Relaxed surfaces of Pt6Al3Ge2Si (P21)

Miller indices refer to the conventional cell with roughly a = 14.8 Å, b = 4.9 Å, c = 4.9 Å, beta = 90.0°. A slab's termination, or an adsorbate's site, needn't be the most stable one. Unless it was free, the lattice is the bulk crystal's, which may come from another functional.

A (100) slab (6 Al, 4 Ge, 12 Pt and 2 Si atoms), relaxed in r2SCAN with the first 8 atoms held:
24
Lattice="4.9126 0 0 0 4.9371 0 0 0 27.4398" pbc="T T F"
Ge 0.765 0.25 12.133
Pt 1.601 2.65 12.152
Al 4.126 2.685 13.003
Pt 3.3 0.146 13.055
Al 1.693 1.839 14.546
Pt 0.874 4.38 14.772
Pt 4.094 1.901 15.398
Si 3.255 4.201 15.424
Ge 0.851 0.387 7.024
Pt 1.658 2.845 7.313
Al 4.141 2.764 7.943
Pt 3.271 0.31 8.063
Al 1.666 1.861 9.559
Pt 0.773 4.402 9.689
Pt 4.082 1.903 10.484
Ge 3.21 4.299 10.468
Pt 1.673 2.615 17.041
Si 0.805 0.317 17.06
Pt 3.287 0.143 17.676
Al 4.157 2.691 17.921
Pt 0.825 4.295 19.303
Al 1.703 1.811 19.539
Pt 4.13 1.714 20.158
Ge 3.326 4.179 20.434

A (001) slab (18 Al, 12 Ge, 36 Pt and 6 Si atoms), relaxed in r2SCAN with the first 24 atoms held:
72
Lattice="4.9126 0 0 0 14.83 0 0 0 27.526" pbc="T T F"
Al 1.693 9.167 12.047
Al 1.655 14.133 12.048
Pt 4.057 3.403 12.124
Al 1.67 4.254 12.081
Pt 4.094 8.316 12.117
Pt 4.048 13.259 12.074
Pt 1.638 6.656 12.843
Pt 1.601 11.569 12.836
Al 4.111 0.839 12.911
Pt 1.592 1.713 12.886
Al 4.149 5.805 12.913
Al 4.126 10.718 12.878
Si 3.255 8.311 14.417
Ge 3.221 3.407 14.525
Ge 3.228 13.214 14.484
Pt 0.844 4.33 14.62
Pt 0.874 8.965 14.591
Pt 0.836 14.071 14.568
Pt 3.292 0.948 15.328
Pt 3.331 6.054 15.306
Pt 3.3 10.689 15.277
Ge 0.772 1.806 15.412
Ge 0.765 11.612 15.372
Si 0.799 6.708 15.479
Al 1.759 4.23 7.22
Al 1.688 9.158 7.215
Al 1.729 14.117 7.169
Pt 4.194 3.384 7.317
Pt 4.101 8.304 7.319
Pt 4.167 13.268 7.252
Al 4.127 0.871 7.64
Al 4.118 10.755 7.592
Al 4.16 5.811 7.733
Pt 1.647 1.73 8.002
Pt 1.643 11.613 7.977
Pt 1.679 6.678 8.094
Si 3.25 8.26 9.535
Ge 3.225 3.361 9.604
Ge 3.231 13.184 9.552
Pt 0.833 4.315 9.722
Pt 0.831 8.998 9.725
Pt 0.819 14.086 9.684
Pt 3.277 10.616 10.328
Pt 3.276 0.868 10.373
Ge 0.753 1.755 10.441
Pt 3.356 5.967 10.394
Ge 0.738 11.57 10.398
Si 0.802 6.671 10.502
Pt 4.036 3.448 17.027
Pt 4.076 8.39 16.98
Al 1.704 9.27 17.022
Pt 4.043 13.31 16.963
Al 1.679 14.193 17.034
Al 1.676 4.298 17.083
Pt 1.671 6.752 17.726
Al 4.183 0.882 17.84
Pt 1.646 1.811 17.793
Al 4.198 5.831 17.81
Al 4.196 10.806 17.825
Pt 1.656 11.696 17.759
Si 3.323 8.386 19.408
Pt 0.898 9.111 19.442
Pt 0.842 14.137 19.415
Pt 0.881 4.36 19.513
Ge 3.29 13.244 19.625
Ge 3.315 3.434 19.651
Pt 3.311 0.929 20.101
Pt 3.305 6.082 20.07
Si 0.78 6.745 20.119
Pt 3.32 10.708 20.078
Ge 0.832 1.75 20.37
Ge 0.837 11.592 20.382

A (100) slab (6 Al, 4 Ge, 12 Pt and 2 Si atoms), relaxed in RPBE with the first 12 atoms held:
24
Lattice="4.8998 0 0 0 5.028 0 0 0 27.9333" pbc="T T F"
Ge 0.839 4.365 5.82
Pt 1.669 1.823 6.121
Al 4.135 1.753 6.834
Pt 3.272 4.274 6.899
Al 1.704 0.819 8.444
Pt 0.775 3.403 8.496
Pt 4.137 0.859 9.337
Ge 3.214 3.302 9.463
Ge 0.746 3.852 11.074
Pt 1.633 1.277 11.182
Al 4.112 1.26 11.991
Pt 3.237 3.71 12.165
Al 1.679 0.399 13.589
Pt 0.832 2.974 13.851
Pt 4.107 0.448 14.483
Si 3.255 2.797 14.516
Pt 1.679 1.163 16.143
Si 0.8 3.855 16.157
Pt 3.269 3.685 16.805
Al 4.142 1.248 17.057
Pt 0.812 2.887 18.443
Al 1.686 0.354 18.659
Pt 4.113 0.276 19.353
Ge 3.292 2.787 19.649

A (100) slab (6 Al, 4 Ge, 12 Pt and 2 Si atoms), relaxed in RPBE with the first 12 atoms held:
24
Lattice="4.8998 0 0 0 5.028 0 0 0 27.9333" pbc="T T F"
Ge 3.293 2.749 5.791
Pt 4.11 0.238 6.081
Al 1.685 0.326 6.771
Pt 0.815 2.857 6.99
Al 4.145 1.213 8.377
Pt 3.274 3.649 8.637
Pt 1.68 1.125 9.287
Si 0.799 3.823 9.284
Si 3.252 2.757 10.92
Pt 4.109 0.435 10.968
Pt 0.844 2.943 11.589
Al 1.682 0.381 11.842
Pt 3.244 3.665 13.268
Al 4.127 1.22 13.432
Pt 1.65 1.188 14.316
Ge 0.749 3.755 14.318
Pt 4.109 0.506 16.018
Ge 3.193 2.959 16.013
Pt 0.759 3.049 16.876
Al 1.674 0.456 16.979
Pt 3.257 3.915 18.508
Al 4.128 1.382 18.564
Pt 1.659 1.451 19.282
Ge 0.837 3.976 19.62

A (100) slab with H added as an adsorbate (12 Al, 8 Ge, 1 H, 24 Pt and 4 Si atoms), relaxed in RPBE with the first 24 atoms held:
49
Lattice="4.8998 5.028 0 -4.8998 5.028 0 0 0 27.9333" pbc="T T F"
Ge -1.607 2.749 5.791
Ge -1.607 7.777 5.791
Pt -0.789 5.266 6.081
Pt 4.11 5.266 6.081
Al -3.215 5.354 6.771
Al 1.685 5.354 6.771
Pt 0.815 2.857 6.99
Pt 0.815 7.885 6.99
Al -0.755 1.213 8.377
Al -0.755 6.241 8.377
Pt -1.625 3.649 8.637
Pt 3.274 3.649 8.637
Si 0.799 3.823 9.284
Pt -3.22 6.153 9.287
Pt 1.68 6.153 9.287
Si 0.799 8.851 9.284
Si -1.648 2.757 10.92
Si -1.648 7.785 10.92
Pt -0.79 5.463 10.968
Pt 4.109 5.463 10.968
Pt 0.844 2.943 11.589
Pt 0.844 7.971 11.589
Al -3.217 5.409 11.842
Al 1.682 5.409 11.842
Pt -1.664 3.677 13.26
Pt 3.241 3.67 13.263
Al -0.768 1.231 13.434
Al -0.776 6.245 13.424
Ge 0.746 3.755 14.336
Pt -3.245 6.206 14.327
Pt 1.656 6.25 14.296
Ge 0.737 8.788 14.325
Ge -1.706 2.969 16.048
Pt -0.815 5.464 15.999
Pt 4.125 5.57 16.016
Ge -1.707 7.946 15.988
Pt 0.751 8.036 16.846
Al 1.662 5.491 16.903
Pt 0.767 3.032 16.951
Al -3.252 5.494 17.059
Pt 3.313 3.992 18.4
Al -0.766 1.402 18.638
Pt -1.779 3.91 18.576
Al -0.84 6.41 18.569
Pt 1.632 6.388 19.236
Pt 1.631 1.724 19.385
Ge 0.732 4.045 19.526
Ge 0.741 8.829 19.68
H -3.127 6.361 20.934

A (100) slab with H added as an adsorbate (12 Al, 8 Ge, 1 H, 24 Pt and 4 Si atoms), relaxed in RPBE with the first 24 atoms held:
49
Lattice="4.8998 5.028 0 -4.8998 5.028 0 0 0 27.9333" pbc="T T F"
Ge -4.061 4.365 5.82
Ge 0.839 4.365 5.82
Pt 1.669 1.823 6.121
Pt 1.669 6.851 6.121
Al -0.765 1.753 6.834
Al -0.765 6.781 6.834
Pt -1.628 4.274 6.899
Pt 3.272 4.274 6.899
Al -3.196 5.847 8.444
Al 1.704 5.847 8.444
Pt 0.775 3.403 8.496
Pt 0.775 8.431 8.496
Pt -0.763 0.859 9.337
Pt -0.763 5.887 9.337
Ge -1.686 3.302 9.463
Ge 3.214 3.302 9.463
Ge 0.746 3.852 11.074
Ge 0.746 8.88 11.074
Pt -3.267 6.305 11.182
Pt 1.633 6.305 11.182
Al -0.788 1.26 11.991
Al -0.788 6.288 11.991
Pt -1.663 3.71 12.165
Pt 3.237 3.71 12.165
Al -3.213 5.417 13.586
Al 1.68 5.43 13.589
Pt 0.824 7.99 13.817
Pt 0.833 2.969 13.875
Si -1.648 2.807 14.544
Pt -0.786 5.48 14.492
Pt 4.106 5.468 14.458
Si -1.647 7.824 14.522
Si 0.808 3.911 16.142
Pt -3.213 6.109 16.13
Pt 1.672 6.25 16.146
Si 0.799 8.822 16.16
Pt 3.271 3.701 16.786
Pt -1.613 3.701 16.881
Al -0.749 1.23 16.994
Al -0.781 6.258 17.123
Pt 0.878 2.808 18.336
Pt 0.717 7.91 18.497
Al -3.199 5.37 18.712
Al 1.631 5.353 18.668
Pt 4.104 5.369 19.314
Pt -0.804 4.998 19.419
Ge -1.721 2.692 19.556
Ge -1.671 7.941 19.69
H -0.682 5.396 20.97

A (100) slab with CO added as an adsorbate (12 Al, 1 C, 8 Ge, 1 O, 24 Pt and 4 Si atoms), relaxed in RPBE with the first 24 atoms held:
50
Lattice="4.8998 5.028 0 -4.8998 5.028 0 0 0 27.9333" pbc="T T F"
Ge -1.607 2.749 5.791
Ge -1.607 7.777 5.791
Pt -0.789 5.266 6.081
Pt 4.11 5.266 6.081
Al -3.215 5.354 6.771
Al 1.685 5.354 6.771
Pt 0.815 2.857 6.99
Pt 0.815 7.885 6.99
Al -0.755 1.213 8.377
Al -0.755 6.241 8.377
Pt -1.625 3.649 8.637
Pt 3.274 3.649 8.637
Si 0.799 3.823 9.284
Pt -3.22 6.153 9.287
Pt 1.68 6.153 9.287
Si 0.799 8.851 9.284
Si -1.648 2.757 10.92
Si -1.648 7.785 10.92
Pt -0.79 5.463 10.968
Pt 4.109 5.463 10.968
Pt 0.844 2.943 11.589
Pt 0.844 7.971 11.589
Al -3.217 5.409 11.842
Al 1.682 5.409 11.842
Pt -1.655 3.672 13.263
Pt 3.246 3.685 13.267
Al -0.772 1.224 13.426
Al -0.766 6.267 13.435
Ge 0.744 3.786 14.314
Pt 1.648 6.224 14.313
Pt -3.241 6.262 14.284
Ge 0.753 8.803 14.351
Ge -1.693 2.982 15.951
Pt 4.079 5.515 16.02
Pt -0.76 5.669 16.038
Ge -1.695 8.065 16.037
Pt 0.764 3.087 16.825
Al -3.229 5.566 16.884
Pt 0.785 8.116 17.019
Al 1.646 5.569 17.072
Pt -1.587 4.079 18.375
Al -0.835 1.475 18.514
Pt 3.078 3.985 18.587
Al -0.763 6.507 18.64
Pt -3.258 6.456 19.23
Pt 1.666 6.929 19.44
Ge 0.619 9.24 19.501
Ge 0.672 3.751 19.662
C 1.827 6.469 21.28
O 1.928 6.203 22.402

A (100) slab with CO added as an adsorbate (12 Al, 1 C, 8 Ge, 1 O, 24 Pt and 4 Si atoms), relaxed in RPBE with the first 24 atoms held:
50
Lattice="4.8998 5.028 0 -4.8998 5.028 0 0 0 27.9333" pbc="T T F"
Ge -4.061 4.365 5.82
Ge 0.839 4.365 5.82
Pt 1.669 1.823 6.121
Pt 1.669 6.851 6.121
Al -0.765 1.753 6.834
Al -0.765 6.781 6.834
Pt -1.628 4.274 6.899
Pt 3.272 4.274 6.899
Al -3.196 5.847 8.444
Al 1.704 5.847 8.444
Pt 0.775 3.403 8.496
Pt 0.775 8.431 8.496
Pt -0.763 0.859 9.337
Pt -0.763 5.887 9.337
Ge -1.686 3.302 9.463
Ge 3.214 3.302 9.463
Ge 0.746 3.852 11.074
Ge 0.746 8.88 11.074
Pt -3.267 6.305 11.182
Pt 1.633 6.305 11.182
Al -0.788 1.26 11.991
Al -0.788 6.288 11.991
Pt -1.663 3.71 12.165
Pt 3.237 3.71 12.165
Al -3.217 5.408 13.582
Al 1.679 5.425 13.586
Pt 0.832 7.977 13.819
Pt 0.833 2.957 13.855
Pt -0.79 5.46 14.496
Pt 4.101 5.466 14.455
Si -1.648 7.805 14.507
Si -1.645 2.81 14.555
Si 0.82 3.891 16.122
Pt -3.215 6.083 16.127
Pt 1.654 6.246 16.152
Si 0.794 8.809 16.156
Pt 3.27 3.684 16.768
Pt -1.597 3.701 16.913
Al -0.751 1.208 16.969
Al -0.798 6.24 17.142
Pt 0.876 2.77 18.316
Pt 0.68 7.899 18.492
Al 1.638 5.316 18.618
Al -3.184 5.352 18.714
Pt 4.118 5.383 19.299
Ge -1.834 2.615 19.51
Pt -0.767 4.903 19.471
Ge -1.731 8.055 19.659
C -0.584 5.319 21.324
O -0.489 5.582 22.448

A (100) slab (12 Al, 8 Ge, 24 Pt and 4 Si atoms), relaxed in RPBE with the first 24 atoms held:
48
Lattice="4.8998 5.028 0 -4.8998 5.028 0 0 0 27.9333" pbc="T T F"
Ge -1.607 2.749 5.791
Ge -1.607 7.777 5.791
Pt -0.789 5.266 6.081
Pt 4.11 5.266 6.081
Al -3.215 5.354 6.771
Al 1.685 5.354 6.771
Pt 0.815 2.857 6.99
Pt 0.815 7.885 6.99
Al -0.755 1.213 8.377
Al -0.755 6.241 8.377
Pt -1.625 3.649 8.637
Pt 3.274 3.649 8.637
Si 0.799 3.823 9.284
Pt -3.22 6.153 9.287
Pt 1.68 6.153 9.287
Si 0.799 8.851 9.284
Si -1.648 2.757 10.92
Si -1.648 7.785 10.92
Pt -0.79 5.463 10.968
Pt 4.109 5.463 10.968
Pt 0.844 2.943 11.589
Pt 0.844 7.971 11.589
Al -3.217 5.409 11.842
Al 1.682 5.409 11.842
Pt -1.66 3.668 13.27
Pt 3.24 3.671 13.267
Al -0.776 1.22 13.432
Al -0.775 6.253 13.435
Ge 0.742 3.759 14.321
Pt -3.25 6.232 14.314
Pt 1.648 6.221 14.317
Ge 0.744 8.791 14.326
Ge -1.714 2.971 16.008
Pt -0.794 5.547 16.033
Pt 4.102 5.542 16.018
Ge -1.711 7.998 16.019
Pt 0.752 3.053 16.877
Pt 0.758 8.102 16.889
Al -3.228 5.503 16.984
Al 1.669 5.49 16.979
Pt -1.642 3.925 18.513
Pt 3.246 3.92 18.52
Al -0.775 1.391 18.565
Al -0.776 6.427 18.566
Pt -3.25 6.491 19.292
Pt 1.658 6.482 19.284
Ge 0.831 3.985 19.639
Ge 0.842 9.013 19.629
